Relaxed structures: P-62m SrP(10-10) on I4/mmm Ba2SnO4(001)

2 cells of SrP(10-10) on 6 of Ba2SnO4(001), with [1-210] along [010]; the film is strained by +3.1% and +2.9% in the plane and −2.0% along its normal. The learned potential PET-MAD placed the film on the substrate, for up to three pairs of terminations. DFT then relaxed up to 6 Å on each side of the interface, with the rest of the substrate held and the rest of the film rigid, and the same atoms of each slab alone.

The interface (36 Ba, 72 O, 48 P, 18 Sn and 48 Sr atoms), relaxed in r2SCAN+rVV10:
222
Lattice="8.2876 0 0 0 12.4314 0 0 0 60.48" pbc="T T F"
O 4.139 0.004 7.727
O 8.283 0.004 7.727
O 4.139 4.147 7.727
O 8.283 4.147 7.727
O 4.139 8.291 7.727
O 8.283 8.291 7.727
Ba 2.072 2.072 7.825
Ba 6.216 2.072 7.825
Ba 2.072 6.216 7.825
Ba 6.216 6.216 7.825
Ba 2.072 10.36 7.825
Ba 6.216 10.36 7.825
O 2.069 0.001 9.769
Sn 4.14 0.001 9.766
O 6.213 0.001 9.769
Sn 8.284 0.001 9.766
O 4.142 2.074 9.769
O 8.286 2.074 9.769
O 2.069 4.144 9.769
Sn 4.14 4.145 9.766
O 6.213 4.144 9.769
Sn 8.284 4.145 9.766
O 4.142 6.217 9.769
O 8.286 6.217 9.769
O 2.069 8.288 9.769
Sn 4.14 8.289 9.766
O 6.213 8.288 9.769
Sn 8.284 8.289 9.766
O 4.142 10.361 9.769
O 8.286 10.361 9.769
Ba 2.067 2.071 11.711
Ba 6.211 2.071 11.711
Ba 2.067 6.215 11.711
Ba 6.211 6.215 11.711
Ba 2.067 10.359 11.711
Ba 6.211 10.359 11.711
O -0.001 0.005 11.835
O 4.143 0.005 11.835
O -0.001 4.149 11.835
O 4.143 4.149 11.835
O -0.001 8.293 11.835
O 4.143 8.293 11.835
O 2.072 2.072 14.332
O 6.216 2.072 14.332
O 2.072 6.216 14.332
O 6.216 6.216 14.332
O 2.072 10.36 14.332
O 6.216 10.36 14.332
Ba 0 0 14.456
Ba 4.144 0 14.456
Ba 0 4.144 14.456
Ba 4.144 4.144 14.456
Ba 0 8.288 14.456
Ba 4.144 8.288 14.456
O 2.072 0 16.403
O 6.216 0 16.403
O 0 2.072 16.403
Sn 2.072 2.072 16.403
O 4.144 2.072 16.403
Sn 6.216 2.072 16.403
O 2.072 4.144 16.403
O 6.216 4.144 16.403
O 0 6.216 16.403
Sn 2.072 6.216 16.403
O 4.144 6.216 16.403
Sn 6.216 6.216 16.403
O 2.072 8.288 16.403
O 6.216 8.288 16.403
O 0 10.36 16.403
Sn 2.072 10.36 16.403
O 4.144 10.36 16.403
Sn 6.216 10.36 16.403
Ba 0 0 18.349
Ba 4.144 0 18.349
Ba 0 4.144 18.349
Ba 4.144 4.144 18.349
Ba 0 8.288 18.349
Ba 4.144 8.288 18.349
O 2.072 2.072 18.474
O 6.216 2.072 18.474
O 2.072 6.216 18.474
O 6.216 6.216 18.474
O 2.072 10.36 18.474
O 6.216 10.36 18.474
O 0.054 0.074 20.985
O 0.058 4.077 21.002
O 4.083 4.21 21.002
O 0.057 8.326 20.95
O 4.068 8.255 20.973
O 4.102 12.407 20.97
Ba 2.06 2.091 21.118
Ba 6.24 2.087 21.081
Ba 2.082 6.206 21.109
Ba 6.19 6.203 21.071
Ba 2.075 10.37 21.095
Ba 6.213 10.376 21.07
O 6.239 0.016 22.94
O 6.216 4.15 22.946
O 8.271 6.223 22.927
O 6.185 8.289 22.898
Sn 4.142 0.014 23.031
O 4.165 2.081 22.956
Sn 4.135 8.299 23.044
Sn 8.286 8.288 23
O 4.164 10.359 23.023
O 8.274 10.376 22.998
Sn 0.01 0.007 23.06
O 2.06 0.012 23.117
Sn 4.143 4.132 23.081
Sn 8.285 4.178 23.084
O 4.143 6.22 23.137
O 2.086 8.284 23.134
O 8.282 2.093 23.178
O 2.068 4.16 23.18
Ba 6.187 6.281 24.848
Ba 6.223 2.05 24.869
Ba 6.224 10.351 24.863
O 4.29 0.06 25.039
O 8.111 8.246 24.991
Ba 2.07 10.341 24.994
Ba 2.086 2.09 25.083
O 4.329 3.985 25.143
Ba 2.082 6.243 25.077
O 8.089 4.386 25.155
O 4.303 8.359 25.171
O 8.146 12.336 25.163
Sr 8.026 12.003 27.641
Sr 7.946 5.403 27.657
Sr 4.465 8.624 27.728
Sr 4.561 2.748 27.928
P 1.767 7.558 28.015
P 1.944 1.45 28.132
P 1.91 3.703 28.087
P 1.805 9.834 28.062
P 5.968 6.771 29.836
P 5.993 10.746 29.815
P 6.014 0.594 29.876
P 6.009 4.511 29.955
Sr 3.081 11.838 30.029
Sr 3.023 5.69 30.106
Sr 0.093 8.741 30.144
Sr 0.143 2.53 30.196
Sr 4.691 8.782 32.049
Sr 4.681 2.541 32.078
P 1.88 1.379 32.33
P 1.825 3.728 32.325
P 1.88 7.595 32.33
P 1.825 9.944 32.325
Sr 7.482 5.66 32.529
Sr 7.482 11.875 32.529
Sr 3.337 5.659 34.411
Sr 3.337 11.875 34.411
P 6.024 1.377 34.611
P 5.969 3.726 34.616
P 6.024 7.593 34.611
P 5.969 9.942 34.616
Sr 0.552 2.555 34.811
Sr 0.552 8.77 34.811
P 1.786 0.574 36.889
Sr 4.341 2.526 36.889
P 1.87 4.51 36.888
Sr 7.158 5.643 36.887
P 1.786 6.79 36.889
Sr 4.341 8.741 36.889
P 1.87 10.726 36.888
Sr 7.158 11.859 36.887
Sr 0.553 2.553 38.967
Sr 0.553 8.769 38.967
P 6.024 1.379 39.163
P 5.968 3.728 39.158
P 6.024 7.595 39.163
P 5.968 9.944 39.158
Sr 3.338 5.66 39.363
Sr 3.338 11.875 39.363
Sr 7.481 5.659 41.244
Sr 7.481 11.875 41.244
P 1.88 1.377 41.445
P 1.825 3.726 41.449
P 1.88 7.593 41.445
P 1.825 9.942 41.449
Sr 4.696 2.555 41.644
Sr 4.696 8.77 41.644
P 5.929 0.574 43.722
Sr 0.197 2.526 43.722
P 6.014 4.51 43.721
Sr 3.014 5.643 43.721
P 5.929 6.79 43.722
Sr 0.197 8.741 43.722
P 6.014 10.726 43.721
Sr 3.014 11.859 43.721
Sr 4.696 2.553 45.801
Sr 4.696 8.769 45.801
P 1.88 1.379 45.997
P 1.825 3.728 45.991
P 1.88 7.595 45.997
P 1.825 9.944 45.991
Sr 7.482 5.66 46.196
Sr 7.482 11.875 46.196
Sr 3.337 5.659 48.078
Sr 3.337 11.875 48.078
P 6.024 1.377 48.278
P 5.969 3.726 48.283
P 6.024 7.593 48.278
P 5.969 9.942 48.283
Sr 0.552 2.555 48.477
Sr 0.552 8.77 48.477
Sr 4.287 2.542 50.468
Sr 4.287 8.757 50.468
Sr 7.145 5.657 50.574
Sr 7.145 11.873 50.574
P 1.821 0.585 50.667
P 1.816 4.511 50.663
P 1.821 6.801 50.667
P 1.816 10.727 50.663
Sr 0.35 2.546 52.598
Sr 0.35 8.762 52.598
P 5.946 1.419 52.693
P 5.949 3.667 52.692
P 5.946 7.634 52.693
P 5.949 9.883 52.692
Sr 3.778 5.651 52.853
Sr 3.778 11.867 52.853

The strained slab of P-62m SrP(10-10) alone (48 P and 48 Sr atoms), relaxed in r2SCAN+rVV10:
96
Lattice="8.2876 0 0 0 12.4314 0 0 0 38.4" pbc="T T F"
Sr 7.887 5.686 6.652
Sr 7.887 11.902 6.652
P 1.747 1.443 6.773
P 1.751 3.715 6.778
P 1.747 7.659 6.773
P 1.751 9.931 6.778
Sr 4.413 2.579 6.943
Sr 4.414 8.795 6.943
P 5.933 0.609 8.838
P 5.929 4.553 8.838
P 5.933 6.825 8.838
P 5.929 10.769 8.838
Sr 2.943 5.69 8.897
Sr 2.943 11.906 8.897
Sr 0.134 2.577 9.012
Sr 0.134 8.793 9.012
Sr 4.649 2.589 11.009
Sr 4.649 8.805 11.009
P 1.843 1.414 11.226
P 1.788 3.763 11.22
P 1.843 7.63 11.226
P 1.788 9.979 11.22
Sr 7.445 5.695 11.425
Sr 7.445 11.911 11.425
Sr 3.3 5.695 13.307
Sr 3.3 11.91 13.307
P 5.987 1.413 13.507
P 5.932 3.761 13.512
P 5.987 7.628 13.507
P 5.932 9.977 13.512
Sr 0.516 2.59 13.707
Sr 0.516 8.806 13.707
P 1.749 0.61 15.785
Sr 4.304 2.561 15.784
P 1.833 4.545 15.784
Sr 7.121 5.678 15.783
P 1.749 6.825 15.785
Sr 4.304 8.777 15.784
P 1.833 10.761 15.784
Sr 7.121 11.894 15.783
Sr 0.516 2.589 17.863
Sr 0.516 8.804 17.863
P 5.987 1.414 18.059
P 5.932 3.763 18.054
P 5.987 7.63 18.059
P 5.932 9.979 18.054
Sr 3.301 5.695 18.259
Sr 3.301 11.911 18.259
Sr 7.444 5.695 20.14
Sr 7.444 11.91 20.14
P 1.843 1.413 20.34
P 1.788 3.761 20.345
P 1.843 7.628 20.34
P 1.788 9.977 20.345
Sr 4.66 2.59 20.54
Sr 4.66 8.806 20.54
P 5.893 0.61 22.618
Sr 0.161 2.561 22.618
P 5.977 4.545 22.617
Sr 2.977 5.678 22.616
P 5.893 6.825 22.618
Sr 0.161 8.777 22.618
P 5.977 10.761 22.617
Sr 2.977 11.894 22.616
Sr 4.66 2.589 24.696
Sr 4.66 8.804 24.696
P 1.843 1.414 24.892
P 1.788 3.763 24.887
P 1.843 7.63 24.892
P 1.788 9.979 24.887
Sr 7.445 5.695 25.092
Sr 7.445 11.911 25.092
Sr 3.3 5.695 26.974
Sr 3.3 11.91 26.974
P 5.987 1.413 27.174
P 5.932 3.761 27.178
P 5.987 7.628 27.174
P 5.932 9.977 27.178
Sr 0.516 2.59 27.373
Sr 0.516 8.806 27.373
Sr 4.25 2.577 29.364
Sr 4.25 8.793 29.364
Sr 7.109 5.692 29.47
Sr 7.109 11.908 29.47
P 1.784 0.62 29.563
P 1.78 4.546 29.558
P 1.784 6.836 29.563
P 1.78 10.762 29.558
Sr 0.313 2.582 31.494
Sr 0.313 8.797 31.494
P 5.909 1.454 31.589
P 5.912 3.703 31.587
P 5.909 7.67 31.589
P 5.912 9.918 31.587
Sr 3.741 5.686 31.748
Sr 3.741 11.902 31.748
